Relaxed structures: amorphous Ge37Si5Se58

A learned potential made each cell by melting and quenching, and DFT then relaxed it at 0 K.

A cell of the glass, with its volume free (37 Ge, 58 Se and 5 Si atoms), relaxed in r2SCAN+rVV10:
100
Lattice="14.166 0 0 0 14.166 0 0 0 14.166" pbc="T T T"
Se 5.825 6.293 0.049
Ge 13.46 5.367 0.211
Se 12 7.872 0.284
Ge 9.757 7.135 0.489
Ge 6.441 8.625 0.613
Ge 7.65 13.558 0.875
Ge 11.997 0.748 1.029
Se 2.193 6.685 1.04
Ge 11.388 4.235 1.19
Se 6.784 1.567 1.267
Se 13.926 13.458 1.339
Se 8.579 8.939 1.515
Ge 10.016 13.578 1.641
Se 4.725 9.224 2.054
Se 0.032 9.856 2.129
Se 10.84 11.363 2.076
Se 9.576 5.463 2.162
Ge 4.407 6.754 2.195
Se 6.736 11.956 2.416
Si 13.02 11.729 2.61
Se 11.884 2.415 2.717
Ge 12.189 8.402 2.686
Ge 1.557 5.927 3.131
Se 2.571 12.489 3.068
Se 2.273 3.659 3.342
Se 13.374 6.25 3.546
Ge 0.876 0.037 3.683
Se 9.334 0.466 3.682
Ge 7.786 12.945 4.324
Ge 4.579 11.953 4.739
Ge 1.448 10.955 4.769
Se 13.393 12.417 4.785
Se 2.472 7.237 4.9
Se 8.243 6.97 5.19
Se 7.152 3.305 5.307
Se 10.766 4.338 5.346
Ge 0.082 7.926 5.327
Se 9.13 11.185 5.355
Ge 3.088 3.686 5.573
Se 13.514 2.414 5.681
Se 6.042 13.764 5.68
Si 8.637 4.882 5.97
Se 5.752 9.65 6.14
Se 2.743 1.327 6.199
Ge 5.4 4.786 6.235
Si 11.477 2.637 6.714
Se 2.902 12.014 6.684
Se 10.168 0.727 6.786
Ge 6.696 7.25 7.134
Ge 7.643 10.715 7.126
Se 13.73 6.123 7.163
Si 0.785 1.695 7.324
Ge 1.66 4.904 7.263
Ge 10.712 8.997 7.425
Ge 3.528 9.663 7.478
Se 0.253 9.637 8.068
Se 13.905 13.994 8.073
Se 5.322 3.256 8.315
Se 8.598 5.312 8.262
Se 3.085 6.393 8.483
Se 8.484 8.979 8.522
Se 11.412 11.383 8.595
Se 7.479 12.615 8.589
Ge 9.643 1.656 8.894
Se 11.534 3.165 8.93
Se 1.163 3.251 8.933
Ge 7.689 3.269 9.147
Ge 14.126 7.457 9.345
Se 11.489 7.747 9.55
Se 4.702 10.29 9.597
Ge 9.456 12.232 9.837
Ge 4.389 4.968 9.871
Ge 1.038 13.171 9.875
Ge 0.839 10.712 10.087
Se 3.269 13.984 10.225
Se 6.107 6.548 10.316
Ge 11.575 9.936 10.551
Se 9.868 0.203 10.783
Ge 2.947 10.065 11.131
Ge 5.242 2.059 11.226
Se 7.414 3.262 11.457
Ge 10.311 4.715 11.633
Ge 13.941 2.999 11.667
Se 9.649 10.722 11.687
Se 3.634 3.921 11.811
Se 13.491 10.145 11.872
Se 12.8 5.314 11.957
Se 0.286 13.843 12.048
Se 2.744 7.844 12.054
Ge 5.083 7.503 12.216
Si 2.556 13.537 12.399
Se 9.076 6.685 12.467
Se 6.291 9.492 12.573
Ge 12.083 1.688 12.91
Se 6.702 13.09 12.936
Se 3.095 11.425 13.094
Ge 5.531 0.996 13.454
Se 10.157 3.095 13.584
Se 0.014 2.803 14.105
Se 3.218 0.635 14.152

A cell of the glass, with its volume free (37 Ge, 58 Se and 5 Si atoms), relaxed in r2SCAN+rVV10:
100
Lattice="13.9693 0 0 0 13.9693 0 0 0 13.9693" pbc="T T T"
Ge 0.318 7.309 0.152
Ge 5.019 6.177 0.33
Si 12.107 13.568 0.295
Se 2.849 5.215 0.417
Se 5.506 11.35 0.583
Se 7.907 0.132 0.774
Ge 2.636 0.403 1.077
Se 9.29 10.29 1.504
Se 11.185 1.277 1.562
Se 4.755 1.612 1.692
Ge 11.149 5.071 1.736
Ge 7.538 11.904 1.68
Se 13.043 12.021 1.656
Se 1.08 1.935 2.087
Se 11.367 7.454 2.119
Se 5.672 7.301 2.295
Ge 3.008 3.397 2.423
Se 8.998 4.633 2.599
Ge 10.963 11.399 2.826
Se 2.061 8.164 3.081
Se 12.87 4.359 3.246
Ge 3.844 6.092 3.529
Ge 5.003 13.381 3.514
Ge 9.019 7 3.642
Se 6.091 3.819 3.85
Se 7.112 12.027 3.949
Se 9.027 1.126 4.096
Ge 12.454 6.589 4.102
Se 2.375 12.128 4.287
Se 11.8 9.878 4.366
Ge 10.319 13.13 4.512
Ge 2.625 9.837 4.773
Ge 4.138 2.587 4.873
Ge 0.723 7.273 4.901
Se 12.5 0.083 5.036
Ge 10.529 3.829 5.058
Se 4.878 9.574 5.337
Se 1.51 5.152 5.478
Se 10.654 6.388 5.653
Ge 13.317 11.579 5.731
Se 5.44 0.565 5.766
Ge 4.574 7.222 5.8
Si 6.495 4.489 5.948
Ge 7.784 1.114 6.104
Se 6.99 6.712 6.058
Se 0.97 9.065 6.431
Se 8.471 10.012 6.544
Ge 9.747 12.023 6.679
Se 2.091 1.039 6.806
Se 12.536 3.209 6.753
Ge 1.824 12.52 6.756
Se 8.341 3.403 6.875
Se 4.668 3.791 7.095
Ge 11.85 0.727 7.463
Se 3.946 11.615 7.806
Se 11.813 11.682 7.785
Ge 2.17 5.272 7.945
Se 8.433 13.637 7.883
Se 3.651 7.285 8.033
Ge 0.284 0.996 8.362
Se 13.568 6.349 8.404
Se 9.182 6.853 8.536
Si 12.823 4.233 8.778
Ge 8.749 9.175 8.75
Ge 5.819 5.273 9.265
Ge 3.447 12.97 9.615
Se 4.806 0.909 9.712
Se 0.383 2.892 9.859
Se 1.032 13.103 9.912
Se 10.937 4.233 10.092
Se 6.733 9.324 10.08
Se 0.147 9.413 10.063
Se 7.294 3.448 10.231
Se 10.235 10.169 10.248
Ge 10.532 6.592 10.442
Ge 12.861 7.517 10.849
Se 4.03 4.713 10.921
Ge 6.757 6.978 11.079
Ge 2.226 8.074 11.187
Se 7.533 12.616 11.336
Se 3.744 11.747 11.696
Si 5.777 3.622 11.864
Se 0.599 6.115 11.861
Se 9.446 1.77 11.978
Ge 8.475 9.728 12.005
Ge 4.858 1.364 12.086
Se 9.036 7.031 12.292
Ge 13.85 10.443 12.426
Ge 1.65 13.164 12.541
Se 13.222 0.905 12.741
Se 2.562 1.551 12.677
Se 5.292 7.98 12.756
Ge 5.621 13.01 12.799
Si 8.963 13.66 12.779
Se 10.745 12.29 12.907
Se 12.23 8.632 13.046
Ge 11.315 2.268 13.379
Se 11.618 4.614 13.433
Se 1.894 9.207 13.459
Se 6.646 4.475 13.784

A cell of the glass, with its volume free (37 Ge, 58 Se and 5 Si atoms), relaxed in r2SCAN+rVV10:
100
Lattice="14.0249 0 0 0 14.0249 0 0 0 14.0249" pbc="T T T"
Se 8.907 6.43 0.13
Ge 6.719 7.51 0.413
Se 5.411 5.529 0.631
Se 4.893 0.251 0.842
Se 1.61 3.801 0.837
Si 2.39 9.181 0.769
Se 12.413 1.354 0.949
Se 0.133 9.617 0.866
Ge 0.751 1.593 1.145
Ge 2.888 12.849 1.386
Se 8.146 2.978 1.645
Se 6.963 9.172 1.993
Ge 4.966 10.651 1.971
Ge 9.158 5.009 2.192
Se 11.027 8.112 2.64
Se 11.434 4.473 2.659
Ge 4.046 1.861 2.786
Se 3.31 8.889 2.809
Ge 6.244 4.12 2.894
Se 9.734 11.306 3.032
Ge 6.504 12.859 3.065
Se 1.644 0.853 3.175
Se 0.449 6.639 3.692
Se 7.791 5.917 3.84
Ge 12.08 6.402 3.88
Se 8.411 0.436 3.996
Ge 13.339 11.854 3.999
Si 10.528 9.589 4.312
Se 3.379 4.55 4.435
Se 4.737 0.066 4.473
Si 9.949 12.893 4.682
Se 11.976 13.879 4.674
Se 6.246 11.006 4.814
Ge 1.447 9.284 4.872
Se 13.729 3.178 5.284
Ge 1.243 5 5.264
Se 6.528 2.981 5.595
Se 12.277 10.21 5.553
Se 1.476 11.947 5.569
Se 9.012 8.647 5.757
Se 10.046 2.657 5.896
Ge 6.788 0.535 5.99
Se 3.656 8.67 6.074
Se 11.492 6.371 6.162
Si 7.873 10.526 6.331
Ge 11.834 4.037 6.499
Ge 8.369 4.393 6.643
Ge 4.274 3.8 6.769
Se 9.337 12.234 6.801
Ge 4.586 11.088 7.032
Ge 0.402 0.282 7.055
Se 5.523 5.923 7.239
Se 1.512 5.441 7.598
Se 0.316 8.74 7.574
Ge 2.437 7.63 7.845
Ge 0.976 11.051 7.794
Se 6.563 9.883 8.061
Se 2.392 0.798 8.284
Se 13.295 12.486 8.469
Se 11.933 4.076 8.869
Ge 11.488 1.674 9.041
Ge 5.554 13.877 9.073
Se 7.996 3.673 9.32
Se 2.8 11.042 9.274
Se 10.85 10.228 9.545
Ge 5.157 5.883 9.563
Se 7.856 12.982 9.771
Ge 6.116 2.257 9.864
Se 8.854 7.171 9.949
Se 3.466 7.595 9.96
Ge 1.946 13.296 10.19
Se 4.246 3.722 10.257
Ge 9.509 2.18 10.897
Ge 9.013 9.36 10.933
Ge 11.548 13.246 10.931
Se 13.067 1.341 11.008
Ge 12.555 6.286 11.045
Se 0.756 5.042 11.102
Ge 6.985 6.34 11.192
Se 13.959 8.605 11.168
Ge 6.752 10.632 11.153
Se 4.341 13.453 11.25
Ge 12.031 10.081 11.573
Se 7.172 1.797 12.117
Ge 7.966 13.504 12.065
Se 5.963 8.335 12.316
Se 10.465 3.909 12.376
Se 13.085 11.984 12.372
Se 10.1 0.186 12.817
Ge 3.779 1.365 12.838
Ge 12.367 2.618 12.946
Se 10.403 9.194 12.987
Ge 0.039 4.374 13.197
Ge 7.346 4.62 13.181
Si 0.272 7.946 13.353
Se 7.323 11.716 13.385
Se 1.596 0.074 13.476
Se 2.394 7.228 13.579
Se 3.709 10.718 13.738
Se 12.679 6.344 13.763

A cell of the glass, with its volume free (37 Ge, 58 Se and 5 Si atoms), relaxed in r2SCAN+rVV10:
100
Lattice="14.05 0 0 0 14.05 0 0 0 14.05" pbc="T T T"
Ge 13.975 12.717 0.018
Ge 6.028 1.542 0.054
Se 11.385 5.031 0.422
Ge 7.486 5.58 0.447
Se 2.627 6.459 0.36
Si 7.382 9.343 0.364
Se 5.611 13.246 0.379
Se 0.651 3.584 0.494
Ge 10.08 11.118 0.965
Ge 4.275 7.832 1.173
Ge 8.755 3.431 1.318
Ge 3.928 4.62 1.587
Se 9.591 13.313 1.649
Ge 0.679 1.227 1.686
Se 13.171 8.536 1.866
Se 6.335 2.706 2.057
Se 5.896 6.275 2.182
Se 3.119 1.118 2.422
Ge 9.947 8.922 2.377
Ge 13.2 4.299 2.491
Se 13.484 12.639 2.478
Se 7.501 9.743 2.562
Se 3.541 9.417 2.749
Ge 13.066 10.458 3.313
Ge 2.744 12.679 3.329
Ge 0.972 5.945 3.423
Ge 7.109 0.162 3.765
Se 9.338 1.762 3.769
Se 10.043 6.13 3.756
Se 13.983 2.148 3.874
Ge 1.853 8.23 3.991
Ge 10.565 13.441 3.993
Se 3.203 5.025 4.099
Se 5.082 12.058 4.126
Se 10.85 10.5 4.19
Ge 2.394 1.988 4.727
Se 0.575 9.939 5.07
Ge 12.082 7.347 5.167
Se 8.481 12.742 5.453
Se 5.68 1.414 5.584
Se 13.871 5.74 5.581
Ge 3.46 7.078 5.601
Se 5.441 8.45 5.588
Ge 8.848 6.129 5.73
Se 2.199 13.571 5.714
Ge 4.591 13.407 5.971
Ge 9.306 2.182 6.087
Se 7.674 4.056 6.105
Se 11.405 3.333 6.372
Ge 7.19 7.596 6.909
Se 12.564 13.687 7.317
Ge 8.132 0.25 7.352
Se 3.355 5.566 7.449
Se 10.715 6.55 7.352
Se 11.889 10.166 7.413
Se 8.301 9.606 7.504
Se 5.2 12.031 7.821
Ge 12.501 1.928 7.906
Se 0.604 2.93 8.081
Si 10.286 8.701 8.103
Ge 10.42 13.791 8.506
Ge 8.523 4.518 8.653
Se 6.65 6.273 8.804
Se 3.804 1.406 8.91
Se 0.032 7.168 8.878
Ge 2.272 6.526 9.298
Ge 1.818 0.024 9.487
Se 6.91 2.837 9.569
Ge 4.986 13.561 9.629
Si 11.844 10.544 9.664
Se 11.198 1.72 9.918
Se 10.844 8.562 10.337
Se 13.994 10.956 10.311
Se 10.322 12.11 10.252
Ge 0.696 3.436 10.415
Se 2.965 8.5 10.45
Ge 0.587 8.68 10.637
Se 2.65 4.688 10.793
Se 7.037 13.704 10.817
Se 3.346 12.554 11.106
Se 12.845 4.515 11.287
Se 9.377 5.248 11.314
Ge 7.673 7.138 11.304
Ge 12.725 0.224 11.619
Se 0.993 1.391 11.594
Ge 7.568 3.751 11.577
Ge 6.158 11.933 12.276
Se 5.993 5.375 12.479
Se 13.631 7.735 12.583
Se 4.25 2.104 12.708
Se 8.414 10.895 13.039
Se 8.25 2.042 13.169
Se 12.025 11.102 13.336
Si 12.663 3.578 13.389
Ge 3.282 13.959 13.377
Se 11.775 1.49 13.53
Se 5.309 9.098 13.485
Se 8.784 7.562 13.913
Si 13.666 9.569 13.917
Se 1.509 10.749 13.867

A cell of the glass, with its volume free (37 Ge, 58 Se and 5 Si atoms), relaxed in r2SCAN+rVV10:
100
Lattice="14.0295 0 0 0 14.0295 0 0 0 14.0295" pbc="T T T"
Ge 3.162 10.786 0.007
Ge 13.209 10.556 0.396
Se 4.326 0.129 0.485
Se 1.177 1.562 0.501
Se 7.122 2.533 0.58
Se 13.671 8.18 0.595
Se 1.022 11.836 0.943
Ge 11.074 6.839 1.097
Se 3.171 8.491 1.086
Se 12.002 3.601 1.257
Ge 10.023 9.162 1.282
Ge 6.365 0.571 1.637
Se 8.645 6.012 1.628
Ge 1.909 5.174 1.679
Se 11.319 11.227 1.672
Se 7.594 12.576 1.684
Ge 0.266 3.284 1.885
Ge 5.375 9.275 2.011
Ge 2.942 1.362 2.12
Ge 6.216 4.791 2.182
Se 3.688 3.769 2.61
Se 9.782 1.268 2.885
Ge 13.718 7.856 3.007
Se 8.476 9.635 3.085
Ge 13.716 13.846 3.073
Se 5.539 7.166 3.378
Ge 7.907 7.366 3.415
Se 11.677 6.873 3.536
Ge 3.565 10.981 3.594
Se 1.499 6.471 3.686
Se 5.807 0.799 3.926
Se 13.946 10.049 4.022
Ge 7.006 12.766 4.001
Se 0.122 2.236 4.089
Ge 9.821 3.427 4.221
Se 1.58 12.942 4.539
Ge 11.475 10.72 4.564
Ge 2.478 1.199 4.68
Se 7.131 3.661 4.705
Si 10.241 0.371 4.876
Se 5.661 11.13 4.927
Se 12.224 13.179 5.095
Se 3.113 9.189 5.369
Se 8.829 7.071 5.567
Se 8.79 12.733 5.569
Se 10.39 2.103 6.287
Ge 7.428 5.317 6.312
Ge 0.931 9.856 6.345
Se 2.095 4.486 6.745
Se 13.613 7.476 6.662
Se 5.247 6.027 7.059
Se 11.835 10.632 7.299
Se 3.797 12.493 7.29
Ge 9.255 10.186 7.715
Se 4.925 2.247 7.82
Se 6.177 9.717 7.791
Ge 3.632 10.074 7.842
Se 1.214 1.284 7.936
Ge 0.459 5.67 7.991
Se 8.505 4.421 8.269
Si 2.728 2.911 8.355
Se 10.044 7.802 8.432
Ge 12.412 8.673 8.55
Ge 6.141 7.58 8.649
Se 12.577 4.451 8.705
Ge 2.231 13.322 8.844
Se 6.796 13.025 9.067
Se 0.369 11.982 9.269
Ge 8.254 6.495 9.42
Se 10.399 0.431 9.515
Ge 5.44 4.105 9.687
Ge 5.353 0.719 9.788
Se 1.153 6.601 10.09
Se 9.323 10.819 10.117
Si 8.777 13.001 10.253
Se 3.042 3.687 10.425
Se 4.62 7.648 10.57
Ge 4.295 10.302 10.607
Ge 13.198 5.396 10.811
Se 3.401 13.902 10.883
Ge 13.497 8.665 10.951
Se 6.5 2.204 11.233
Si 10.435 0.913 11.735
Se 8.099 5.937 11.699
Se 11.746 7.001 11.701
Ge 0.764 12.147 11.731
Se 2.134 9.918 11.931
Se 10.285 3.207 12.033
Se 0.102 3.752 12.237
Se 12.54 10.97 12.152
Ge 6.182 7.2 12.429
Se 5.838 10.996 12.387
Se 8.748 13.589 12.471
Se 12.335 0.543 12.965
Si 12.236 2.83 13.158
Ge 4.917 2.583 13.283
Se 8.923 9.704 13.259
Se 4.964 5.486 13.622
Ge 2.62 6.569 13.576
Ge 6.667 9.231 13.79

A cell of the glass, with its volume free (37 Ge, 58 Se and 5 Si atoms), relaxed in r2SCAN+rVV10:
100
Lattice="14.2165 0 0 0 14.2165 0 0 0 14.2165" pbc="T T T"
Se 10.881 0.968 0.127
Se 13.908 9.455 0.249
Se 6.976 6.362 0.624
Se 2.9 2.135 0.664
Se 0.676 5.907 0.657
Se 7.894 11.662 0.888
Ge 0.449 2.421 1.054
Ge 4.724 5.765 1.226
Se 10.556 5.322 1.305
Se 11.534 11.42 1.529
Se 2.861 12.208 1.48
Ge 3.729 8.035 1.574
Se 13.941 14.171 1.583
Ge 10.964 7.574 1.867
Ge 0.199 7.816 2.01
Ge 3.915 3.6 2.194
Se 5.48 9.519 2.303
Ge 7.969 13.744 2.295
Ge 9.495 10.739 2.369
Se 5.867 2.417 2.874
Si 1.238 13.032 2.894
Se 9.099 8.504 3.025
Ge 4.181 11.292 3.224
Se 2.066 8.407 3.255
Se 9.86 2.225 3.489
Se 12.663 7.653 3.541
Ge 11.625 4.17 3.566
Se 0.034 11.302 3.713
Se 2.301 4.209 3.849
Se 5.824 13.102 3.769
Se 5.791 6.134 3.983
Se 9.383 12.322 4.227
Se 2.105 0.203 4.463
Ge 6.71 3.928 4.531
Ge 11.679 0.497 4.601
Se 10.193 5.5 5.098
Ge 3.901 5.277 5.216
Ge 7.256 11.861 5.25
Se 13.075 2.393 5.432
Ge 9.042 3.451 5.422
Se 3.425 10.891 5.412
Ge 13.524 12.641 5.65
Se 6.858 9.611 5.843
Ge 1.81 12.638 6.096
Se 5.068 3.521 6.412
Se 3.225 7.109 6.52
Se 13.447 7.174 6.868
Se 12.204 10.926 6.875
Se 10.65 0.218 6.959
Se 1.2 3.952 7.062
Se 7.307 12.815 7.409
Ge 12.114 2.016 7.556
Ge 8.866 2.126 7.712
Ge 1.305 6.238 7.683
Se 6.865 6.907 7.675
Ge 13.618 9.318 7.81
Si 6.912 10.615 7.926
Se 1.69 9.95 8.072
Se 2.634 13.597 8.133
Ge 5.321 5.119 8.487
Se 10.697 3.541 8.611
Se 4.835 10.345 8.832
Se 13.84 1.266 9.053
Si 0.817 3.222 9.221
Se 8.548 9.802 9.274
Ge 1.275 12.066 9.372
Se 6.902 3.442 9.555
Si 7.541 7.759 9.672
Ge 12.897 12.011 9.939
Se 5.374 0.064 10.125
Ge 1.429 6.34 10.117
Se 2.808 2.781 10.208
Se 12.979 9.402 10.164
Se 13.808 4.78 10.347
Ge 3.593 5.074 10.505
Se 9.283 6.562 10.489
Ge 4.76 12.022 10.526
Ge 1.204 8.774 10.721
Se 9.008 0.042 10.976
Ge 7.886 4.787 11.229
Se 5.83 7.968 11.214
Se 2.562 11.829 11.402
Si 6.894 13.804 11.766
Ge 12.182 0.729 12.14
Se 6.356 11.628 12.24
Se 12.153 6.73 12.447
Se 9.579 3.691 12.484
Se 13.109 12.517 12.487
Ge 6.252 6.038 12.589
Se 10.1 9.708 12.686
Se 0.169 1.808 12.796
Ge 9.066 1.443 12.922
Se 4.174 5.02 13.088
Ge 1.027 7.789 13.098
Ge 0.937 13.728 13.533
Ge 10.285 12.042 13.625
Se 6.851 0.925 13.666
Se 3.155 8.854 13.662
Ge 12.525 4.844 13.942
Ge 11.649 8.504 13.904
